Relaxed structures: MoTe2 on MoSeS

In the stack, the two sheets are strained by up to about 3% to share a cell.

The stack (Mo16S9Se9Te14), relaxed in r2SCAN+rVV10:
48
Lattice="9.5474 0 0 -4.7737 8.2683 0 0 0 24.4281" pbc="T T F"
Se -0.001 1.838 6.979
Se 3.182 1.837 6.98
Se 6.366 1.837 6.98
Se -1.591 4.594 6.98
Se 1.591 4.593 6.98
Se 4.774 4.594 6.979
Se -3.182 7.35 6.978
Se 0 7.349 6.98
Se 3.182 7.349 6.978
Mo 3.183 0.002 8.694
Mo 6.365 -0.001 8.695
Mo 9.546 0 8.69
Mo 1.59 2.756 8.695
Mo 4.774 2.756 8.695
Mo 7.955 2.757 8.695
Mo -3.181 5.513 8.693
Mo 0.001 5.513 8.694
Mo 3.183 5.51 8.693
S -0.005 1.836 10.234
S 3.181 1.84 10.24
S 6.363 1.836 10.241
S -1.589 4.597 10.239
S 1.591 4.593 10.241
S 4.779 4.593 10.235
S 0 7.349 10.24
S 3.184 7.344 10.23
S -3.184 7.354 10.227
Te 4.404 0.957 13.855
Te 0.998 2.14 13.858
Te 7.129 3.318 13.855
Te 3.716 4.5 13.858
Te 0.309 5.682 13.854
Te -3.099 6.859 13.864
Te 3.036 8.05 13.862
Mo 0.31 0.171 15.633
Mo 6.447 1.352 15.634
Mo 3.039 2.532 15.634
Mo -0.372 3.714 15.632
Mo 5.765 4.893 15.634
Mo 2.355 6.076 15.632
Mo -1.053 7.257 15.633
Te 4.402 0.957 17.407
Te 0.992 2.139 17.406
Te 7.13 3.32 17.406
Te 3.72 4.501 17.407
Te 0.31 5.682 17.406
Te -3.1 6.863 17.406
Te 3.038 8.045 17.406
